Relaxed structures: amorphous Ge16Sb9Se59Te16

A learned potential made each cell by melting and quenching, and DFT then relaxed it at 0 K.

A cell of the glass, with its volume free (Ge16Sb8Se58Te16), relaxed in r2SCAN+rVV10:
98
Lattice="14.5949 0 0 0 14.5949 0 0 0 14.5949" pbc="T T T"
Ge 4.841 5.664 0.021
Ge 1.801 13.217 0.067
Se 3.651 3.579 0.186
Ge 5.909 10.576 0.228
Se 12.779 14.053 0.546
Sb 9.158 10.109 0.741
Se 7.584 12.174 0.798
Se 1.367 0.755 1.034
Se 10.467 2.508 1.163
Se 1.115 11.41 1.3
Ge 11.268 4.706 1.526
Se 9.298 6.02 1.67
Se 6.086 2.106 1.758
Ge 3.967 8.081 1.753
Se 5.652 6.392 2.118
Se 12.24 8.514 2.338
Se 4.809 10.226 2.299
Se 7.654 0.612 2.735
Se 11.908 10.815 2.723
Te 1.621 7.857 2.807
Ge 10.115 7.698 3.12
Se 8.342 9.223 3.058
Ge 1.551 0.098 3.314
Ge 9.491 2.033 3.275
Se 12.748 4.896 3.346
Ge 4.703 2.067 3.746
Se 0.415 12.638 3.771
Se 3.801 14.474 4.038
Se 0.416 2.004 4.071
Se 3.331 4.005 4.063
Te 11.282 0.671 4.626
Se 8.903 3.897 4.594
Se 2.115 9.539 4.638
Te 8.966 12.562 4.618
Ge 11.04 4.874 5.009
Te 11.223 11.032 5.177
Se 6.647 11.592 5.153
Se 10.4 7.132 5.432
Se 6.241 6.529 5.522
Se 6.179 2.428 5.566
Ge 4.985 4.485 5.714
Se 1.024 4.634 6.215
Te 14.021 13.633 6.159
Te 2.933 7.864 6.381
Sb 0.375 2.03 6.683
Se 9.908 0.973 6.752
Se 3.653 12.012 6.837
Se 11.963 3.816 6.907
Te 6.098 12.609 7.494
Se 2.785 1.366 7.603
Te 13.739 5.622 7.599
Te 9.427 13.153 7.622
Se 4.167 4.837 7.926
Se 0.952 8.15 7.992
Se 8.123 4.329 8.058
Sb 6.312 6.309 8.149
Ge 2.672 13.668 8.215
Se 11.95 9.014 8.263
Se 8.076 9.865 8.356
Te 0.388 12.421 8.452
Sb 9.635 7.818 8.759
Se 6.602 1.141 8.905
Se 4.555 8.862 8.951
Se 12.92 1.327 9.511
Sb 10.592 2.481 9.834
Ge 2.373 8.451 9.897
Se 7.394 3.192 9.953
Se 12.522 10.083 10.246
Se 4.072 13.301 10.2
Te 9.402 14.276 10.326
Se 11.926 5.013 10.508
Ge 5.008 0.826 10.649
Sb 14.247 3.537 10.778
Se 3.513 2.635 10.982
Sb 7.711 10.056 11.001
Se 1.866 10.518 10.976
Te 12.09 13.49 11.001
Te 2.749 6.144 11.079
Se 5.503 8.658 11.192
Se 9.422 8.091 11.316
Te 13.611 7.93 11.417
Se 10.291 2.328 12.428
Se 0.637 5.629 12.412
Se 0.975 13.56 12.405
Se 6.31 1.118 12.635
Sb 10.459 4.911 12.672
Ge 4.944 3.059 12.842
Te 11.065 11.523 12.833
Se 6.334 5.002 12.871
Ge 13.554 0.117 12.971
Te 0.445 9.691 12.95
Se 13.963 2.46 13.099
Se 4.528 11.42 13.103
Se 7.271 8.806 13.963
Se 3.52 7.568 14.065
Se 12.488 5.444 14.253
Se 4.149 13.42 14.31
Se 10.589 13.435 14.514

A cell of the glass, with its volume free (Ge16Sb10Se60Te16), relaxed in r2SCAN+rVV10:
102
Lattice="14.8067 0 0 0 14.8067 0 0 0 14.8067" pbc="T T T"
Se 8.122 0.727 0.157
Se 11.329 2.954 0.47
Se 11.315 13.325 0.483
Te 1.151 13.34 0.841
Se 5.795 6.423 0.998
Te 4.936 12.052 0.983
Ge 13.47 2.276 1.276
Se 7.909 9.52 1.299
Se 0.227 4.077 1.428
Sb 2.674 1.946 1.498
Se 4.903 0.604 1.89
Se 7.767 13.91 1.939
Se 0.565 7.787 1.981
Se 7.652 3.319 2.115
Te 2.529 11.315 2.148
Sb 13.413 6.021 2.166
Se 11.914 9.156 2.208
Se 9.543 6.266 2.504
Ge 10.091 13.792 2.488
Ge 7.266 5.593 2.68
Ge 6.337 10.564 2.73
Se 3.688 3.802 3.008
Ge 5.623 2.458 3.107
Sb 9.497 8.773 3.203
Se 1.412 0.408 3.389
Te 13.161 0.89 3.447
Se 10.569 1.064 3.518
Se 4.818 8.864 3.534
Te 12.943 11.671 4.039
Se 10.358 11.996 4.064
Se 7.179 12.044 4.245
Ge 0.794 7.994 4.336
Se 6.3 5.761 4.885
Se 2.376 6.347 4.854
Se 6.299 1.777 5.246
Se 13.387 7.693 5.201
Se 1.423 10.115 5.202
Ge 3.82 9.864 5.467
Te 1.46 1.42 5.738
Se 9.667 3.953 5.769
Ge 7.304 3.824 5.903
Se 4.617 12.013 5.991
Se 13.77 12.813 6.113
Se 14.6 4.361 6.619
Se 10.476 7.854 6.821
Se 3.335 0.269 6.97
Te 12.174 1.325 7.063
Ge 2.738 6.831 7.146
Ge 13.911 6.575 7.216
Se 7.585 10.134 7.344
Se 4.346 8.539 7.408
Te 2.645 12.702 7.596
Se 13.825 11.045 7.724
Te 8.759 12.376 7.797
Se 9.893 0.711 8.012
Se 3.623 4.826 7.993
Se 6.953 3.534 8.226
Sb 9.582 3.307 8.282
Se 11.821 6.601 8.399
Se 0.847 7.672 8.367
Te 1.344 3.568 8.469
Ge 9.07 8.723 8.538
Se 6.896 13.899 8.534
Se 8.124 6.656 9.283
Te 13.558 1.459 9.417
Te 12.934 12.264 9.75
Se 14.802 14.022 9.763
Se 10.352 10.042 10.056
Te 13.701 4.928 10.61
Se 2.71 1.047 10.784
Te 5.409 9.369 10.79
Sb 6.431 13.912 11.146
Se 1.879 9.775 11.189
Sb 3.436 7.287 11.304
Sb 14.125 8.793 11.37
Se 6.548 1.705 11.515
Te 10.93 8.009 11.507
Se 11.339 4.604 11.603
Ge 7.612 6.606 11.638
Se 5.548 5.39 11.708
Sb 3.113 13.381 11.711
Se 10.839 0.835 12.053
Se 0.194 6.455 12.203
Te 8.702 12.594 12.209
Ge 4.291 1.7 12.423
Se 7.159 8.756 12.527
Se 14.339 2.608 12.707
Ge 11.957 2.728 12.982
Se 8.805 5.394 13.24
Se 0.952 12.641 13.17
Se 4.742 10.888 13.352
Se 10.047 9.162 13.613
Se 3.556 3.508 13.679
Se 13.763 9.903 13.713
Se 4.256 14.511 13.73
Se 3.168 7.384 13.833
Sb 2.294 9.896 13.795
Ge 9.785 14.384 13.787
Sb 6.334 4.423 14.148
Se 14.294 0.865 14.35
Se 12.379 6.237 14.596
Ge 12.042 8.543 14.721

A cell of the glass, with its volume free (Ge16Sb8Se58Te16), relaxed in r2SCAN+rVV10:
98
Lattice="14.5361 0 0 0 14.5361 0 0 0 14.5361" pbc="T T T"
Se 7.571 0.518 0.057
Se 5.03 12.041 0.155
Ge 12.76 4.574 0.293
Ge 13.41 8.096 0.252
Se 7.858 6.588 0.495
Se 13.809 2.407 0.597
Se 2.772 8.776 0.625
Se 2.834 0.385 0.761
Ge 3.109 2.702 0.984
Se 4.009 6.796 0.97
Sb 9.071 4.498 1.281
Ge 6.994 11.381 1.322
Se 5.3 3.51 1.52
Te 10.423 10.77 1.859
Se 11.472 5.316 2.112
Te 10.264 13.506 2.378
Se 13.543 8.913 2.502
Se 7.544 13.38 2.485
Se 6.232 9.452 2.59
Se 2.353 11.924 2.716
Te 8.278 7.928 2.756
Te 13.396 12.964 2.824
Se 2.002 3.481 2.968
Te 1.107 7.692 3.299
Sb 2.657 14.344 3.313
Se 0.062 0.502 3.648
Ge 4.235 4.093 3.56
Se 8.325 4.709 3.762
Te 11.112 1.91 3.869
Se 8.593 2.368 4.173
Se 4.438 6.342 4.273
Sb 3.326 10.511 4.908
Te 8.503 10.031 5.029
Te 12.234 11.81 5.046
Se 5.231 12.262 5.298
Se 5.2 2.97 5.41
Te 0.346 6.198 5.44
Te 11.711 7.693 5.715
Se 9.001 13.682 5.782
Ge 5.211 5.224 6.238
Sb 11.183 0.507 6.373
Te 14.224 9.998 6.355
Se 11.017 5.313 6.521
Se 7.374 6.177 6.532
Ge 6.381 10.56 6.511
Se 1.64 11.677 6.565
Te 14.168 2.739 6.665
Se 10.066 9.249 6.927
Se 4.729 9.023 6.987
Se 1.207 7.697 7.312
Te 9.587 2.617 7.44
Se 3.496 5.481 7.812
Ge 8.39 13.37 8.035
Se 14.332 0.837 8.284
Te 12.92 4.722 8.337
Se 7.574 11.185 8.53
Se 6.727 0.433 8.563
Se 3.503 1.703 8.893
Ge 7.344 5.933 8.863
Se 3.842 12.638 8.999
Se 6.736 3.691 9.349
Sb 11.384 11.454 9.327
Sb 0.237 9.806 9.363
Se 10.302 13.845 9.404
Te 11.176 2.925 9.632
Se 9.463 6.636 9.641
Se 5.854 7.556 9.715
Se 3.834 10.447 9.727
Ge 1.339 1.886 9.813
Sb 4.194 4.07 9.877
Se 13.832 12.192 9.862
Se 12.697 8.341 10.064
Ge 5.641 13.664 10.234
Se 0.654 4.071 10.273
Se 7.155 12.35 11.498
Se 1.108 0.534 11.82
Se 2.601 10.819 11.804
Se 10.687 11.117 11.802
Se 2.659 7.041 11.857
Ge 6.551 7.1 11.892
Se 4.726 0.412 12.029
Se 8.896 6.654 11.958
Ge 12.194 9.352 12.197
Te 13.649 2.025 12.499
Se 11.958 0.153 12.589
Se 8.23 1.926 12.637
Se 5.822 4.979 12.733
Ge 3.565 8.975 12.913
Se 11.287 4.135 12.985
Se 5.935 9.047 13.088
Ge 6.196 13.576 13.3
Se 2.441 3.572 13.412
Se 14.182 9.878 13.411
Ge 3.665 5.611 13.453
Se 11.246 7.878 13.827
Sb 10.376 1.804 14.017
Se 0.034 6.049 14.418
Se 8.763 10.723 14.437

A cell of the glass, with its volume free (Ge16Sb10Se60Te16), relaxed in r2SCAN+rVV10:
102
Lattice="14.805 0 0 0 14.805 0 0 0 14.805" pbc="T T T"
Te 10.973 0.435 0.005
Se 10.952 3.638 0.019
Ge 6.256 1.993 0.219
Se 6.724 6.388 0.155
Ge 14.035 6.944 0.248
Se 3.243 10.842 0.318
Se 1.791 14.549 0.635
Se 13.318 0.882 0.919
Te 10.605 5.999 0.967
Se 1.14 8.053 1.068
Se 5.353 0.014 1.216
Se 8.634 12.241 1.527
Se 7.331 3.274 1.929
Sb 11.22 12.608 1.962
Se 2.522 5.259 2.094
Se 12.757 6.494 2.195
Ge 6.95 7.59 2.221
Se 5.871 9.702 2.327
Se 9.19 8.336 2.621
Se 11.918 10.096 2.571
Te 8.593 1.295 2.893
Ge 8.068 10.456 2.918
Se 0.88 11.234 2.888
Se 0.192 2.311 3.061
Te 2.657 2.854 3.091
Sb 0.463 13.763 3.555
Sb 3.648 6.956 3.693
Se 3.007 14.467 3.793
Se 11.627 3.585 3.869
Se 6.115 6.095 3.861
Te 6.512 0.131 4.245
Te 13.658 10.657 4.325
Te 9.438 4.17 5.023
Se 7.891 11.056 5.227
Se 9.39 12.854 5.333
Se 4.177 11.567 5.425
Sb 13.234 2.315 5.541
Te 9.671 6.817 5.738
Se 2.995 5.562 5.828
Ge 2.868 13.48 5.938
Te 4.99 3.243 5.951
Se 0.035 4.238 6.12
Se 0.581 13.156 6.215
Se 5.361 8.54 6.356
Te 7.023 1.435 6.632
Se 1.517 9.3 6.791
Se 12.3 13.993 6.848
Se 11.415 9.926 6.997
Ge 10.799 12.203 7.119
Ge 3.721 10.076 7.179
Te 2.622 2.084 7.265
Ge 4.579 6.526 7.33
Se 6.232 4.857 7.629
Se 3.777 14.722 7.761
Se 11.879 2.96 7.908
Se 6.638 13.024 7.874
Se 12.893 6.814 8.032
Ge 13.587 4.505 8.104
Te 10.375 6.495 8.378
Te 1.237 7.476 8.619
Se 0.224 0.634 9.108
Se 7.412 9.254 9.108
Se 3.585 6.958 9.437
Sb 10.531 9.662 9.442
Se 3.836 10.849 9.418
Ge 6.173 11.283 9.411
Se 14.146 11.726 9.365
Se 10.035 12.327 9.369
Sb 12.809 14.02 9.421
Ge 6.969 14.246 9.903
Se 9.111 0.576 9.959
Se 8.419 2.849 9.967
Se 0.207 4.458 10.03
Se 5.224 0.924 10.474
Se 7.573 6.161 10.747
Ge 14.656 2.246 10.826
Se 12.863 10.516 10.94
Ge 7.303 8.455 11.392
Se 6.863 12.354 11.412
Se 11.562 5.696 11.498
Sb 14.168 8.083 11.485
Ge 6.719 2.407 11.575
Se 12.492 2.071 11.841
Se 1.642 8.963 12.19
Se 1.704 12.743 12.198
Se 5.528 4.289 12.384
Se 1.362 1.925 12.591
Se 9.386 8.78 12.569
Sb 9.347 6.16 12.777
Te 11.114 13.335 12.823
Te 5.404 9.576 12.869
Ge 12.491 4.139 13.07
Se 7.858 1.363 13.382
Sb 0.001 14.668 13.537
Se 12.861 8.52 13.743
Se 14.623 4.932 13.86
Se 4.366 2.978 13.998
Se 5.312 13.645 13.972
Te 4.506 7.31 14.128
Ge 3.009 12.982 14.096
Sb 0.806 10.218 14.361
Se 12.031 11.625 14.509

A cell of the glass, with its volume free (Ge16Sb8Se58Te16), relaxed in r2SCAN+rVV10:
98
Lattice="14.721 0 0 0 14.721 0 0 0 14.721" pbc="T T T"
Se 11.393 1.632 0.102
Sb 4.481 12.198 0.052
Se 2.232 0.864 0.237
Se 4.496 3.679 0.158
Sb 8.029 13.691 0.184
Sb 9.029 4.808 0.288
Se 3.721 9.72 0.368
Se 0.223 12.601 0.395
Ge 12.318 3.77 0.623
Se 7.975 2.58 1.205
Se 14.598 3.573 1.258
Se 7.268 6.156 1.557
Se 5.481 9.261 1.914
Te 10.176 9.584 2.022
Se 10.857 4.833 2.197
Se 10.953 13.276 2.34
Ge 11.263 0.922 2.377
Te 12.232 7.749 2.499
Te 14.582 9.308 2.534
Se 7.341 13.723 2.725
Se 5.263 0.083 2.936
Te 3.46 13.064 3.203
Se 13.328 1.391 3.377
Se 4.155 4.55 3.623
Te 0.355 6.346 3.572
Se 9.725 1.837 3.958
Se 14.449 12.994 4.144
Te 6.539 4.184 4.431
Te 7.773 8.341 4.351
Ge 12.085 13.025 4.438
Ge 14.118 10.697 4.705
Se 1.926 1.439 4.815
Te 0.537 3.789 5.061
Se 11.754 10.737 5.1
Se 6.255 10.145 5.357
Sb 11.825 2.072 5.501
Se 7.188 6.205 5.778
Se 3.446 12.745 5.785
Te 11.38 6.252 5.902
Te 2.932 10.249 5.903
Sb 3.183 4.221 5.994
Te 14.265 6.561 6.203
Se 2.734 6.768 6.439
Se 11.62 14.32 6.371
Se 6.935 0.705 6.535
Se 0.498 10.129 6.72
Se 9.189 12.327 6.707
Te 0.533 0.64 6.797
Ge 7.502 10.741 7.323
Se 9.547 3.006 7.439
Te 5.015 1.341 8.039
Se 8.255 8.593 8.019
Ge 7.879 13.832 8.027
Se 10.644 5.157 8.075
Se 5.398 7.019 8.56
Se 5.611 3.792 8.702
Te 11.393 10.884 8.685
Te 1.241 2.442 8.794
Se 6.3 12.202 8.778
Se 13.963 4.043 8.864
Sb 2.94 6.251 9.039
Se 12.332 0.64 9.341
Te 3.894 10.151 9.291
Ge 10.231 1.736 9.372
Se 1.955 8.55 9.683
Se 12.988 9.149 9.681
Se 8.606 0.128 10.041
Se 11.389 7.441 10.113
Ge 9.343 8.713 10.138
Se 9.83 10.963 10.725
Ge 5.893 7.434 10.819
Sb 13.111 2.607 10.909
Se 10.593 3.318 11.095
Ge 5.36 3.779 11.091
Se 14.517 6.646 11.139
Se 4.073 1.784 11.48
Se 8.171 7.097 11.497
Se 5.095 9.563 11.502
Se 0.183 14.326 11.567
Se 13.24 12.647 11.739
Se 4.462 5.851 11.949
Se 7.411 3.462 12.248
Se 1.45 3.958 12.344
Se 1.486 10.051 12.506
Se 3.297 12.771 12.51
Ge 0.073 8.166 12.85
Ge 14.295 11.193 13.299
Se 12.615 5.092 13.354
Ge 2.978 2.537 13.468
Ge 1.464 13.855 13.546
Se 6.097 0.168 13.691
Se 12.864 9.376 13.699
Se 6.831 11.629 13.813
Ge 0.172 4.964 14.069
Ge 6.421 2.457 14.187
Se 9.387 8.907 14.421
Se 1.122 7.013 14.716
Sb 6.868 8.182 14.69

A cell of the glass, with its volume free (Ge16Sb10Se60Te16), relaxed in r2SCAN+rVV10:
102
Lattice="14.8439 0 0 0 14.8439 0 0 0 14.8439" pbc="T T T"
Ge 9.619 3.493 0.122
Se 12 3.285 0.224
Se 9.383 5.852 0.244
Se 4.512 2.009 0.443
Ge 7.03 6.08 0.592
Ge 2.275 1.283 0.684
Sb 14.697 8.692 0.65
Se 6.473 8.344 0.907
Se 12.815 10.435 0.888
Se 11.556 14.281 1.021
Se 2.774 5.358 1.125
Se 13.18 6.649 1.268
Se 2.482 13.823 1.293
Se 13.89 13.961 1.328
Ge 11.356 1.689 1.837
Se 6.428 13.733 1.996
Se 9.069 2.205 2.085
Se 1.002 2.515 2.296
Se 6.573 4.953 2.616
Ge 4.313 5.606 2.948
Ge 4.227 13.713 2.936
Ge 14.467 0.706 3.039
Se 9.845 7.895 2.978
Se 9.337 11.382 3.054
Ge 12.175 7.632 3.202
Se 3.72 7.859 3.431
Te 13.313 10.07 3.365
Se 4.069 11.384 3.358
Se 12.508 1.71 3.918
Ge 7.774 12.961 3.872
Sb 11.209 12.951 3.944
Se 6.347 1.342 4.351
Se 0.021 5.889 4.733
Se 9.281 14.613 4.665
Te 3.884 0.617 4.827
Se 0.737 14.26 4.758
Te 2.01 10.73 4.87
Te 3.44 4.328 5.088
Se 12.497 6.224 5.133
Te 9.359 6.76 5.29
Sb 5.254 8.307 5.492
Te 6.215 11.868 5.688
Te 6.486 3.259 6.056
Se 14.658 2.72 6.503
Sb 11.439 9.611 6.46
Se 11.587 12.157 6.456
Se 9.014 2.713 6.622
Se 8.91 8.876 6.637
Se 14.767 9.316 6.68
Se 3.566 9.924 6.721
Te 14.339 0.244 6.844
Sb 1.053 6.872 6.883
Te 4.575 5.944 7.063
Se 8.082 12.152 7.516
Te 10.028 4.684 7.793
Te 1.727 3.643 7.933
Te 4.253 1.923 8.247
Se 5.96 14.796 8.308
Se 5.999 9.176 8.465
Se 14 6.294 8.665
Se 11.594 9.474 9.099
Sb 14.539 9.389 9.301
Se 10.736 13.377 9.286
Se 14.437 12.023 9.487
Sb 6.612 11.549 9.588
Se 2.369 0.7 9.684
Te 7.571 6.389 9.782
Se 8.941 1.165 9.927
Se 2.369 9.477 10.026
Ge 12.172 11.662 9.976
Se 6.884 3.936 10.059
Se 0.755 5.801 10.371
Te 5.063 7.74 10.356
Se 14.415 2.858 10.65
Se 8.576 10.197 10.72
Se 13.852 0.572 10.811
Te 6.088 14.802 10.835
Te 3.527 13.647 10.885
Sb 9.307 3.559 11.057
Ge 10.274 14.6 11.273
Se 11.813 6.044 11.776
Se 8.738 6.431 12.006
Se 3.179 3.899 12.115
Ge 14.01 6.044 12.198
Ge 1.796 9.254 12.295
Se 12.034 11.29 12.304
Se 12.18 0.513 12.468
Ge 9.676 11.338 12.543
Ge 0.993 3.077 12.579
Se 14.35 8.475 12.773
Se 8.941 13.54 12.959
Sb 7.098 9.014 13.188
Se 5.572 11.193 13.246
Se 8.541 2.303 13.272
Se 3.315 7.869 13.435
Se 6.041 5.136 13.491
Se 0.992 0.929 13.554
Se 1.758 11.229 13.592
Se 0.114 4.788 13.994
Ge 4.062 4.149 14.331
Se 9.178 10 14.391
Sb 3.844 10.073 14.797
